Relaxed surfaces of GdNaZn6V16O48 (P1)

Miller indices refer to the conventional cell with roughly a = 9.7 Å, b = 9.7 Å, c = 9.3 Å, alpha = 75.4°, beta = 104.6°, gamma = 87.5°. A slab's termination, or an adsorbate's site, needn't be the most stable one. Unless it was free, the lattice is the bulk crystal's, which may come from another functional.

A (-111) slab (2 Gd, 2 Na, 96 O, 32 V and 12 Zn atoms, net moment 14 μB), relaxed in r2SCAN with the first 61 atoms held:
144
Lattice="11.6144 0 0 3.1291 11.1906 0 0 0 27.2424" pbc="T T F"
O 6.556 9.322 11.311
O 1.554 1.17 11.464
O 5.812 2.383 11.684
V 9.849 5.278 11.747
O 11.412 10.519 11.68
V 11.902 2.501 11.803
O 3.773 5.073 11.782
O 13.317 7.897 11.802
V 7.802 8.055 11.83
V 5.699 10.807 11.89
Na 6.097 0.021 11.989
Zn 13.176 5.781 12.018
Zn 11.2 8.435 12.007
Gd 3.479 2.707 12.1
V 9.355 0.432 12.233
V 7.135 3.221 12.176
V 5.075 6.007 12.242
O 11.132 6.253 12.189
O 1.401 3.67 12.304
V 2.992 8.835 12.294
O 9.144 8.866 12.303
O 3.864 0.478 12.441
O 8.315 1.89 12.684
O 6.332 4.775 12.762
O 4.198 7.535 12.831
O 13.763 10.39 12.854
O 11.197 1.966 13.207
O 9.183 4.751 13.174
O 7.094 7.479 13.23
O 4.946 10.284 13.294
O 1.934 5.917 13.948
O 11.483 8.622 13.948
O 4.293 3.225 14.146
O 6.366 0.346 14.17
O 9.137 0.321 14.28
O 7.001 3.07 14.289
O 4.912 5.848 14.331
O 2.884 8.756 14.353
O 2.12 1.85 14.661
O 7.463 9.857 14.818
V 13.558 10.289 14.833
V 8.203 1.81 14.876
V 6.118 4.573 14.904
V 4.023 7.372 14.881
O 11.634 4.43 14.992
O 9.582 7.15 15.022
Zn 11.586 2.269 15.15
Zn 9.53 4.985 15.17
Zn 7.502 7.664 15.184
Zn 5.474 10.232 15.171
O 9.476 2.817 15.3
O 11.569 0.109 15.438
V 3.382 2.591 15.421
V 12.937 5.403 15.411
O 7.427 5.526 15.353
V 10.857 8.176 15.408
V 8.645 10.903 15.409
O 5.335 8.226 15.514
O 4.517 1.203 15.906
O 2.533 4.132 15.977
O 9.893 9.633 16.002
O 2.137 1.643 7.824
O 5.065 1.594 7.784
O 7.693 10.188 7.781
O 11.699 4.332 7.918
O 3.234 4.556 7.901
O 9.812 7.291 7.91
O 12.608 7.081 7.954
O 10.301 9.83 8.009
V 6.024 0.219 8.411
V 4.306 3.182 8.414
O 7.375 6.187 8.415
O 9.593 2.688 8.508
V 11.366 8.596 8.529
O 5.646 8.706 8.536
O 0.173 0.006 8.634
O 7.593 1.047 8.649
V 2.2 6.012 8.557
O 5.815 3.863 8.697
O 12.809 9.649 8.694
O 3.515 7.175 8.771
Zn 9.611 0.509 8.941
Zn 5.517 6.769 8.927
Zn 7.622 2.989 8.985
Zn 3.127 9.185 9.018
V 1.439 1.056 9.133
V 10.807 3.757 9.11
V 8.793 6.744 9.097
V 6.883 9.637 9.142
O 9.857 5.273 9.628
O 8.061 8.353 9.734
O 12.101 2.516 9.766
O 5.85 11.064 9.791
O 3.676 2.759 9.876
O 8.615 11.157 9.909
O 1.694 5.583 10.062
O 10.986 8.224 10.079
O 10.142 0.967 10.846
O 7.884 3.728 10.775
O 5.763 6.606 10.848
O 3.727 9.425 10.909
O 10.679 3.728 11.188
O 8.599 6.517 11.158
O 12.078 6.923 15.995
O 3.221 6.815 16.184
O 12.775 9.706 16.23
O 7.532 1.343 16.33
O 5.494 4.067 16.368
O 11.749 2.525 17.04
O 5.477 10.639 17.02
O 9.688 5.09 17.13
O 7.776 7.801 17.091
O 3.197 2.389 17.384
O 10.686 8.068 17.499
O 8.466 10.815 17.454
O 12.982 5.412 17.559
V 4.415 1.12 17.97
V 2.403 3.977 18.065
V 11.976 6.89 18.116
V 9.762 9.543 18.063
Zn 7.768 1.955 18.158
O 9.639 1.373 18.337
Zn 5.78 4.462 18.274
Gd 13.312 10.321 18.34
O 7.712 3.884 18.543
O 6.018 6.426 18.547
Na 3.713 7.111 18.479
O 5.667 2.03 18.595
V 11.222 2.204 18.573
V 7.334 7.489 18.637
V 5.291 10.305 18.631
V 9.229 4.825 18.682
O 10.982 10.493 18.711
O 3.796 4.618 18.753
O 13.066 8.006 18.765
O 3.792 9.52 18.807
O 0.398 0.802 19.093
O 6.312 9.01 19.087
O 3.4 0.501 19.209
O 1.432 3.318 19.212
O 11.131 6.2 19.303
O 8.883 8.891 19.287
O 10.305 3.645 19.385
O 8.472 6.304 19.361

A (-111) slab (2 Gd, 2 Na, 96 O, 32 V and 12 Zn atoms, net moment 14 μB), relaxed in r2SCAN with the first 63 atoms held:
144
Lattice="11.6144 0 0 3.1291 11.1906 0 0 0 27.2122" pbc="T T F"
O 2.987 4.482 11.206
O 12.466 7.232 11.216
O 5.22 1.727 11.279
O 10.377 10.01 11.258
O 7.585 6.011 11.588
O 9.799 2.828 11.744
V 6.359 0.343 11.808
V 4.28 3.26 11.76
V 2.054 5.972 11.802
V 11.583 8.735 11.831
O 0.303 0.121 11.948
O 5.484 8.592 11.918
Zn 9.838 0.635 12.111
Zn 7.81 3.203 12.097
Zn 5.436 6.431 12.077
Zn 3.38 9.147 12.096
O 3.327 6.979 12.226
V 1.578 1.147 12.335
V 10.981 3.875 12.335
V 8.847 6.753 12.347
V 6.788 9.565 12.337
O 12.892 9.688 12.279
O 7.671 1.198 12.44
O 5.42 4.271 12.364
O 9.982 5.365 12.833
O 12.229 2.605 12.928
O 7.998 8.294 12.904
O 3.404 2.593 13.047
O 5.876 11.057 12.972
O 8.616 10.931 13.054
O 13.033 5.488 13.262
O 10.928 8.203 13.264
O 7.875 3.766 13.948
O 5.764 6.593 14.024
O 10.199 1.003 14.064
O 3.724 9.418 14.091
O 10.683 3.727 14.366
O 8.597 6.507 14.354
O 6.556 9.322 14.495
O 1.554 1.17 14.648
O 5.812 2.383 14.868
V 9.849 5.278 14.931
O 11.412 10.519 14.865
V 11.902 2.501 14.987
O 3.773 5.073 14.967
O 13.317 7.897 14.987
V 7.802 8.055 15.015
V 5.699 10.807 15.075
Na 6.097 0.021 15.174
Zn 13.176 5.781 15.202
Zn 11.2 8.435 15.191
Gd 3.479 2.707 15.285
V 9.355 0.432 15.418
V 7.135 3.221 15.361
V 5.075 6.007 15.427
O 11.132 6.253 15.373
O 1.401 3.67 15.489
V 2.992 8.835 15.479
O 9.144 8.866 15.488
O 3.864 0.478 15.625
O 8.315 1.89 15.869
O 6.332 4.775 15.946
O 4.198 7.535 16.016
O 13.387 7.938 7.943
O 4.427 8.029 7.856
O 13.975 10.521 7.903
O 6.21 2.614 8.016
O 4.009 5.308 8.014
O 11.391 10.81 7.954
O 8.832 2.132 8.168
O 6.705 5.566 8.188
O 2.127 3.356 8.453
O 9.039 4.692 8.461
O 11.1 6.587 8.479
O 9.313 9.173 8.535
V 10.017 0.745 8.632
O 4.115 0.844 8.598
V 7.864 3.469 8.623
V 3.577 9.379 8.564
O 11.396 1.728 8.703
Na 11.378 4.144 8.723
V 5.565 6.738 8.65
O 4.897 10.592 8.675
Zn 1.733 1.407 8.929
O 6.805 8.044 8.858
Gd 8.788 6.899 8.98
Zn 6.729 9.995 9.042
V 3.109 4.53 9.149
V 12.48 7.308 9.122
V 5.327 1.8 9.234
V 10.532 10.125 9.172
O 1.978 5.896 9.653
O 6.516 0.505 9.772
O 4.43 3.321 9.802
O 11.751 8.895 9.763
O 3.228 9.032 10.129
O 9.615 0.408 10.186
O 7.493 3.36 10.23
O 5.102 6.377 10.185
O 2.176 1.575 10.853
O 7.387 10.102 10.875
O 11.756 4.464 11.033
O 9.699 7.35 11.01
O 13.759 10.405 16.064
O 11.186 1.981 16.394
O 9.199 4.735 16.36
O 7.122 7.544 16.452
O 4.957 10.257 16.46
O 1.894 5.6 17.147
O 11.529 8.485 17.122
O 6.215 0.145 17.341
O 4.149 2.844 17.393
O 9.058 0.298 17.454
O 6.982 3.091 17.467
O 5.036 5.954 17.505
O 2.872 8.779 17.537
V 8.12 1.791 18.071
V 6.251 4.702 18.12
V 4.05 7.454 18.109
V 13.502 10.32 18.086
Zn 11.258 2.308 18.341
Zn 9.616 5.095 18.286
Zn 7.842 7.764 18.283
Zn 5.749 10.319 18.276
O 2.376 1.146 18.46
O 11.548 4.334 18.553
O 7.619 5.631 18.618
O 9.709 7.16 18.553
O 7.596 9.762 18.647
O 9.359 2.797 18.65
V 1.48 5.25 18.688
V 11.171 8.164 18.685
O 11.333 0.321 18.763
V 3.541 2.306 18.836
O 5.203 8.445 18.824
V 8.991 10.915 18.845
O 3.171 6.653 19.241
O 12.186 6.814 19.233
O 2.472 3.88 19.269
O 12.655 9.533 19.279
O 10.101 9.634 19.3
O 7.379 1.148 19.39
O 5.519 4.163 19.432
O 4.737 1.213 19.488

A (101) slab (2 Gd, 2 Na, 96 O, 32 V and 12 Zn atoms, net moment 14 μB), relaxed in r2SCAN with the first 62 atoms held:
144
Lattice="9.7107 0 0 1.8974 14.9042 0 0 0 28.472" pbc="T T F"
O 8.175 7.636 11.949
O 8.003 10.573 11.988
O 3.552 11.099 11.984
O 3.876 8.424 12.108
V 4.891 12.758 12.07
Zn 5.133 0.479 12.211
V 7.045 3.227 12.283
O 8.274 4.882 12.275
O 3.611 5.432 12.357
O 3.732 2.177 12.737
O 8.783 2.621 12.672
V 9.972 4.219 12.655
O 5.592 14.103 12.77
V 4.392 9.783 12.97
O 10.909 11.944 13.043
O 10.84 14.858 12.953
O 5.632 11.395 13.099
Gd 2.264 7.237 13.163
O 10.378 8.885 13.31
O 0.822 5.559 13.527
V 7.324 10.772 13.501
O 1.205 2.909 13.582
O 6.438 6.479 13.605
O 6.019 9.123 13.577
Zn 9.453 13.487 13.56
V 9.623 1.303 13.672
O 6.483 3.183 13.817
O 6.11 0.124 14.088
O 8.048 12.126 14.135
O 1.579 0.66 14.164
V 2.859 2.279 14.179
Na 5.001 4.909 14.242
O 3.421 9.787 14.302
V 6.969 7.775 14.44
O 3.589 12.877 14.428
O 8.152 9.458 14.504
O 3.682 6.713 14.878
O 8.685 7.157 14.879
V 9.85 8.889 14.916
Zn 2.196 11.559 14.927
O 3.369 3.602 14.998
O 3.721 0.949 15.13
V 4.307 14.212 15.127
O 8.892 1.478 15.162
O 8.803 4.39 15.198
O 1.293 7.538 15.495
O 10.432 13.082 15.456
O 5.966 13.542 15.537
V 5.4 0.341 15.596
O 10.538 10.247 15.578
Zn 7.453 3.044 15.698
V 9.538 5.765 15.74
O 6.088 10.846 15.872
O 6.288 7.783 15.982
O 6.137 1.691 16.228
O 1.527 5.226 16.223
O 6.157 4.617 16.287
V 2.877 6.864 16.31
O 8.105 13.874 16.538
O 1.559 2.475 16.55
Zn 5.095 9.344 16.582
V 6.763 12.23 16.558
O 8.747 1.288 7.188
O 4.6 0.795 7.633
O 5.576 7.841 8.217
O 1.163 6.51 8.523
V 8.449 1.963 8.587
Na 5.344 13.853 8.593
O 6.651 2.3 8.747
O 9.347 3.386 8.729
V 5.517 0.989 8.931
O 8.407 14.407 9.009
O 3.303 14.52 9.025
O 3.127 8.705 9.093
Zn 9.863 5.064 9.335
V 2.167 7.354 9.564
V 4.911 8.119 9.609
O 8.398 11.825 9.639
O 3.603 6.405 9.833
O 8.858 0.78 9.891
O 8.23 6.014 9.898
O 3.799 3.812 10.25
O 5.666 9.533 10.216
V 9.045 13.27 10.172
O 4.398 0.858 10.28
Zn 6.875 10.929 10.33
O 10.809 13.077 10.424
V 2.522 14.812 10.393
O 5.702 12.532 10.626
O 5.754 6.796 10.735
Zn 3.017 2.181 10.863
O 10.811 10.452 10.902
V 4.448 5.174 10.963
O 1.289 7.605 11.013
O 1.45 1.176 11.158
O 0.924 4.366 11.157
V 7.436 6.262 11.305
O 6.088 4.546 11.418
Zn 9.543 9.027 11.535
V 1.897 11.761 11.548
O 3.246 13.371 11.503
O 6.502 1.82 11.602
O 8.427 13.675 11.676
O 3.598 14.488 16.642
Zn 9.726 1.248 16.915
O 3.468 8.272 16.934
O 3.155 11.306 16.919
O 8.392 11.605 17.015
V 9.783 13.286 16.971
V 2.316 3.823 17.219
O 8.877 8.88 17.175
O 3.666 5.53 17.347
O 8.934 5.919 17.299
O 4.413 0.411 17.631
O 8.304 2.669 17.599
O 10.539 14.656 17.576
V 5.427 5.113 17.67
Zn 7.36 7.893 17.727
O 3.937 3.089 17.938
O 10.465 11.973 18.05
O 5.995 12.439 18.023
V 9.333 10.31 18.069
O 6.166 6.467 18.232
O 5.851 9.09 18.38
V 2.55 11.382 18.453
O 1.474 4.076 18.592
Gd 4.674 14.091 18.64
V 4.622 1.657 18.738
O 1.346 9.747 18.702
O 6.192 4.059 18.9
V 7.481 2.951 19.05
Zn 9.65 5.223 19.102
O 2.896 12.929 19.07
O 6.304 1.608 19.428
O 10.442 6.912 19.431
O 8.48 10.28 19.387
O 3.705 10.536 19.524
O 3.419 7.836 19.723
V 4.704 9.082 19.715
O 3.515 1.063 19.829
V 1.681 8.266 19.831
O 8.603 3.763 19.995
O 5.486 9.09 21.083
O 1.352 8.723 21.304

A (1-10) slab (2 Gd, 2 Na, 96 O, 32 V and 12 Zn atoms, net moment 14 μB), relaxed in r2SCAN with the first 58 atoms held:
144
Lattice="9.2926 0 0 -0.0214 14.0438 0 0 0 27.2178" pbc="T T F"
O 8.051 1.562 11.201
O 8.08 9.127 11.237
O 3.296 13.989 11.227
O 3.268 10.593 11.268
O 7.953 12.323 11.282
O 1.259 5.233 12.144
O 5.756 10.561 12.133
O 1.209 1.699 12.18
O 1.228 8.872 12.238
O 1.143 12.308 12.21
O 5.779 13.997 12.157
O 5.797 3.523 12.443
O 5.74 7.056 12.405
V 8.884 1.728 12.6
V 8.929 5.192 12.565
V 4.059 7.055 12.615
V 4.19 14.023 12.648
V 4.175 3.475 12.651
V 8.921 8.87 12.681
V 4.182 10.561 12.675
V 8.847 12.323 12.693
O 8.544 7.043 12.793
O 8.7 3.491 13.138
O 3.869 5.265 13.089
O 3.964 1.723 13.2
O 3.899 8.809 13.221
O 3.93 12.291 13.241
O 8.665 0.014 13.292
O 8.671 10.582 13.295
O 7.298 5.282 13.923
O 2.561 7.009 13.927
O 2.553 0.008 14.035
O 7.241 1.798 13.959
O 2.619 3.496 14.006
O 7.295 8.752 13.985
O 7.316 12.309 14.138
O 2.605 10.555 14.202
V 7.057 0.057 14.542
V 7.002 3.541 14.51
V 2.384 5.261 14.522
V 6.982 7.008 14.499
V 2.39 1.749 14.593
V 2.342 8.764 14.571
V 7.061 10.517 14.576
O 5.378 0.008 14.737
V 2.361 12.328 14.669
O 5.443 10.506 14.778
O 0.758 5.28 14.917
O 0.679 8.707 14.886
O 0.778 1.797 15.021
O 5.427 3.58 15.054
O 5.43 6.983 15.061
O 0.73 12.312 15.095
O 7.922 3.555 15.915
O 7.93 6.962 15.887
O 3.265 1.792 16.012
O 3.231 5.293 15.959
O 3.095 8.533 16.004
O 0.494 1.681 7.639
O 0.473 8.838 7.63
O 4.958 13.988 7.606
O 0.593 5.305 7.711
O 4.963 7.07 7.7
O 4.999 10.53 7.654
O 0.423 12.274 7.657
O 4.997 3.55 7.843
V 0.279 3.492 8.216
V 0.229 7.069 8.231
V 4.769 1.692 8.307
V 4.784 8.806 8.327
V 0.186 10.553 8.297
V 4.775 12.28 8.285
V 0.184 14.027 8.295
V 4.763 5.315 8.395
O 7.891 7.016 8.44
O 8.009 3.525 8.511
O 3.213 1.683 8.799
O 7.917 10.543 8.79
O 7.916 14.03 8.782
O 3.208 5.338 8.933
O 3.244 8.821 8.867
O 3.247 12.266 8.851
O 5.769 12.303 9.645
O 5.665 1.5 9.666
O 1.07 3.387 9.714
O 5.7 5.437 9.748
O 5.773 8.849 9.689
O 1.095 10.554 9.709
O 1.089 13.989 9.707
O 0.818 7.213 9.777
Na 6.749 3.393 10.38
Zn 6.814 13.993 10.446
Zn 2.177 1.606 10.472
Zn 2.197 4.872 10.494
Zn 2.132 8.856 10.477
Zn 6.825 10.692 10.454
Zn 2.162 12.276 10.505
Gd 7.141 7.108 10.606
O 3.443 3.377 11.14
O 8.155 5.103 11.111
O 3.345 7.172 11.151
O 7.61 0.233 16.088
O 7.831 10.409 16.073
O 3.184 12.46 16.086
Zn 9.038 5.258 16.625
Zn 9.046 8.631 16.639
Zn 9.034 1.82 16.68
Zn 4.388 3.716 16.738
Na 4.265 10.398 16.714
Zn 9.104 11.904 16.723
Zn 4.362 6.997 16.753
Gd 4.703 0.088 16.908
O 0.819 3.547 17.444
O 5.637 12.121 17.412
O 0.8 0.093 17.492
O 5.588 2.13 17.487
O 0.826 6.98 17.454
O 0.929 10.391 17.462
O 5.441 5.32 17.598
O 5.515 8.568 17.574
O 7.974 5.283 18.311
O 8.009 8.699 18.332
O 8.064 12.261 18.324
O 8.042 1.907 18.406
O 3.281 3.5 18.371
O 3.278 7.004 18.425
O 3.192 14.04 18.585
O 3.238 10.542 18.734
V 6.505 12.204 18.809
V 1.605 0.016 18.932
V 6.494 1.919 18.887
V 1.713 3.517 18.857
V 6.467 5.31 18.925
V 1.708 6.994 18.881
V 6.479 8.709 18.892
V 1.665 10.492 18.987
O 6.139 0.067 19.167
O 1.418 1.803 19.527
O 1.473 5.239 19.507
O 6.294 10.53 19.484
O 1.317 12.297 19.51
O 6.267 3.575 19.632
O 6.291 6.994 19.62
O 1.423 8.692 19.555
